Relaxed structures: BaZrP2O8

In BaZrP2O8, every Ba atom was replaced by Ca, Sr or Pb. Each began in the structure of BaZrP2O8, and the atoms and the lattice relaxed within its symmetry.

CaZrP2O8 (P-3m1), unstable to distortion according to a learned potential, relaxed in PBEsol (VASP):
{"group": "P-3m1", "cell": {"a": 5.219, "c": 6.681}, "sites": [["Ca", "1a", 0, 0, 0], ["O", "2d", "1/3", "2/3", 0.9892], ["O", "6i", 0.1733, 0.3467, 0.3003], ["P", "2d", "1/3", "2/3", 0.2142], ["Zr", "1b", 0, 0, 0.5]]}

CaZrP2O8 (P-3m1), unstable to distortion according to a learned potential, relaxed in r2SCAN (our DFT code):
{"group": "P-3m1", "cell": {"a": 5.218, "c": 6.711}, "sites": [["Ca", "1a", 0, 0, 0], ["O", "2d", "1/3", "2/3", 0.9929], ["O", "6i", 0.1739, 0.3479, 0.3004], ["P", "2d", "1/3", "2/3", 0.2156], ["Zr", "1b", 0, 0, 0.5]]}

CaZrP2O8 (P-3m1), unstable to distortion according to a learned potential, relaxed in LDA (our DFT code):
{"group": "P-3m1", "cell": {"a": 5.168, "c": 6.555}, "sites": [["Ca", "1a", 0, 0, 0], ["O", "2d", "1/3", "2/3", 0.9811], ["O", "6i", 0.1729, 0.3459, 0.2966], ["P", "2d", "1/3", "2/3", 0.209], ["Zr", "1b", 0, 0, 0.5]]}

CaZrP2O8 (P-3m1), unstable to distortion according to a learned potential, relaxed in MS-PBEl (VASP):
{"group": "P-3m1", "cell": {"a": 5.259, "c": 6.867}, "sites": [["Ca", "1a", 0, 0, 0], ["O", "2d", "1/3", "2/3", 0.0046], ["O", "6i", 0.1743, 0.3486, 0.3056], ["P", "2d", "1/3", "2/3", 0.2231], ["Zr", "1b", 0, 0, 0.5]]}

CaZrP2O8 (P-3m1), unstable to distortion according to a learned potential, relaxed in SCAN (VASP):
{"group": "P-3m1", "cell": {"a": 5.205, "c": 6.69}, "sites": [["Ca", "1a", 0, 0, 0], ["O", "2d", "1/3", "2/3", 0.9922], ["O", "6i", 0.1742, 0.3483, 0.3], ["P", "2d", "1/3", "2/3", 0.215], ["Zr", "1b", 0, 0, 0.5]]}

CaZrP2O8 (P-3m1), unstable to distortion according to a learned potential, relaxed in r2SCANh+SOC (our DFT code):
{"group": "P-3m1", "cell": {"a": 5.205, "c": 6.709}, "sites": [["Ca", "1a", 0, 0, 0], ["O", "2d", "1/3", "2/3", 0.9941], ["O", "6i", 0.174, 0.348, 0.3007], ["P", "2d", "1/3", "2/3", 0.2162], ["Zr", "1b", 0, 0, 0.5]]}

SrZrP2O8 (P-3m1), unstable to distortion according to a learned potential, relaxed in LDA (our DFT code):
{"group": "P-3m1", "cell": {"a": 5.194, "c": 6.896}, "sites": [["O", "2d", "1/3", "2/3", 0.0096], ["O", "6i", 0.1738, 0.3477, 0.3094], ["P", "2d", "1/3", "2/3", 0.2268], ["Sr", "1a", 0, 0, 0], ["Zr", "1b", 0, 0, 0.5]]}

SrZrP2O8 (P-3m1), unstable to distortion according to a learned potential, relaxed in MS-PBEl (VASP):
{"group": "P-3m1", "cell": {"a": 5.287, "c": 7.265}, "sites": [["O", "2d", "1/3", "2/3", 0.0346], ["O", "6i", 0.1751, 0.3503, 0.3189], ["P", "2d", "1/3", "2/3", 0.242], ["Sr", "1a", 0, 0, 0], ["Zr", "1b", 0, 0, 0.5]]}

SrZrP2O8 (P-3m1), unstable to distortion according to a learned potential, relaxed in SCAN (VASP):
{"group": "P-3m1", "cell": {"a": 5.232, "c": 7.078}, "sites": [["O", "2d", "1/3", "2/3", 0.0236], ["O", "6i", 0.175, 0.35, 0.314], ["P", "2d", "1/3", "2/3", 0.2348], ["Sr", "1a", 0, 0, 0], ["Zr", "1b", 0, 0, 0.5]]}

SrZrP2O8 (P-3m1), unstable to distortion according to a learned potential, relaxed in r2SCANh+SOC (our DFT code):
{"group": "P-3m1", "cell": {"a": 5.232, "c": 7.069}, "sites": [["O", "2d", "1/3", "2/3", 0.0228], ["O", "6i", 0.1749, 0.3497, 0.3136], ["P", "2d", "1/3", "2/3", 0.2342], ["Sr", "1a", 0, 0, 0], ["Zr", "1b", 0, 0, 0.5]]}

PbZrP2O8 (P-3m1), unstable to distortion according to a learned potential, relaxed in PBEsol (VASP):
{"group": "P-3m1", "cell": {"a": 5.259, "c": 7.085}, "sites": [["O", "2d", "1/3", "2/3", 0.0214], ["O", "6i", 0.1748, 0.3496, 0.3159], ["P", "2d", "1/3", "2/3", 0.2346], ["Pb", "1a", 0, 0, 0], ["Zr", "1b", 0, 0, 0.5]]}

PbZrP2O8 (P-3m1), unstable to distortion according to a learned potential, relaxed in r2SCAN (our DFT code):
{"group": "P-3m1", "cell": {"a": 5.26, "c": 7.14}, "sites": [["O", "2d", "1/3", "2/3", 0.0267], ["O", "6i", 0.1754, 0.3508, 0.3167], ["P", "2d", "1/3", "2/3", 0.2371], ["Pb", "1a", 0, 0, 0], ["Zr", "1b", 0, 0, 0.5]]}

PbZrP2O8 (P-3m1), unstable to distortion according to a learned potential, relaxed in LDA (our DFT code):
{"group": "P-3m1", "cell": {"a": 5.212, "c": 6.974}, "sites": [["O", "2d", "1/3", "2/3", 0.0156], ["O", "6i", 0.1745, 0.349, 0.3134], ["P", "2d", "1/3", "2/3", 0.2308], ["Pb", "1a", 0, 0, 0], ["Zr", "1b", 0, 0, 0.5]]}

PbZrP2O8 (P-3m1), unstable to distortion according to a learned potential, relaxed in MS-PBEl (VASP):
{"group": "P-3m1", "cell": {"a": 5.297, "c": 7.257}, "sites": [["O", "2d", "1/3", "2/3", 0.0341], ["O", "6i", 0.1757, 0.3513, 0.3201], ["P", "2d", "1/3", "2/3", 0.242], ["Pb", "1a", 0, 0, 0], ["Zr", "1b", 0, 0, 0.5]]}

PbZrP2O8 (P-3m1), unstable to distortion according to a learned potential, relaxed in r2SCANh+SOC (our DFT code):
{"group": "P-3m1", "cell": {"a": 5.247, "c": 7.129}, "sites": [["O", "2d", "1/3", "2/3", 0.0273], ["O", "6i", 0.1755, 0.3509, 0.3168], ["P", "2d", "1/3", "2/3", 0.2373], ["Pb", "1a", 0, 0, 0], ["Zr", "1b", 0, 0, 0.5]]}

PbZrP2O8 (P-3m1), held on the lattice of BaZrP2O8, relaxed in HSE06 (our DFT code):
{"group": "P-3m1", "cell": {"a": 5.273, "c": 7.603}, "sites": [["O", "2d", "1/3", "2/3", 0.0571], ["O", "6i", 0.1753, 0.3506, 0.3276], ["P", "2d", "1/3", "2/3", 0.2552], ["Pb", "1a", 0, 0, 0], ["Zr", "1b", 0, 0, 0.5]]}

PbZrP2O8 (P-3m1), held on the lattice of BaZrP2O8, relaxed in PBEsol (VASP):
{"group": "P-3m1", "cell": {"a": 5.276, "c": 7.441}, "sites": [["O", "2d", "1/3", "2/3", 0.0432], ["O", "6i", 0.1746, 0.3492, 0.3229], ["P", "2d", "1/3", "2/3", 0.2471], ["Pb", "1a", 0, 0, 0], ["Zr", "1b", 0, 0, 0.5]]}

PbZrP2O8 (P-3m1), held on the lattice of BaZrP2O8, relaxed in r2SCAN (our DFT code):
{"group": "P-3m1", "cell": {"a": 5.281, "c": 7.525}, "sites": [["O", "2d", "1/3", "2/3", 0.05], ["O", "6i", 0.1753, 0.3506, 0.3245], ["P", "2d", "1/3", "2/3", 0.2505], ["Pb", "1a", 0, 0, 0], ["Zr", "1b", 0, 0, 0.5]]}

PbZrP2O8 (P-3m1), held on the lattice of BaZrP2O8, relaxed in LDA (our DFT code):
{"group": "P-3m1", "cell": {"a": 5.228, "c": 7.312}, "sites": [["O", "2d", "1/3", "2/3", 0.0367], ["O", "6i", 0.1743, 0.3485, 0.32], ["P", "2d", "1/3", "2/3", 0.2427], ["Pb", "1a", 0, 0, 0], ["Zr", "1b", 0, 0, 0.5]]}

PbZrP2O8 (P-3m1), held on the lattice of BaZrP2O8, relaxed in MS-PBEl (VASP):
{"group": "P-3m1", "cell": {"a": 5.316, "c": 7.675}, "sites": [["O", "2d", "1/3", "2/3", 0.0584], ["O", "6i", 0.1756, 0.3513, 0.3286], ["P", "2d", "1/3", "2/3", 0.2562], ["Pb", "1a", 0, 0, 0], ["Zr", "1b", 0, 0, 0.5]]}

PbZrP2O8 (P-3m1), held on the lattice of BaZrP2O8, relaxed in SCAN (VASP):
{"group": "P-3m1", "cell": {"a": 5.265, "c": 7.425}, "sites": [["O", "2d", "1/3", "2/3", 0.0454], ["O", "6i", 0.1755, 0.3511, 0.3229], ["P", "2d", "1/3", "2/3", 0.2478], ["Pb", "1a", 0, 0, 0], ["Zr", "1b", 0, 0, 0.5]]}

PbZrP2O8 (P-3m1), held on the lattice of BaZrP2O8, relaxed in r2SCANh+SOC (our DFT code):
{"group": "P-3m1", "cell": {"a": 5.268, "c": 7.525}, "sites": [["O", "2d", "1/3", "2/3", 0.0512], ["O", "6i", 0.1754, 0.3508, 0.3249], ["P", "2d", "1/3", "2/3", 0.2512], ["Pb", "1a", 0, 0, 0], ["Zr", "1b", 0, 0, 0.5]]}
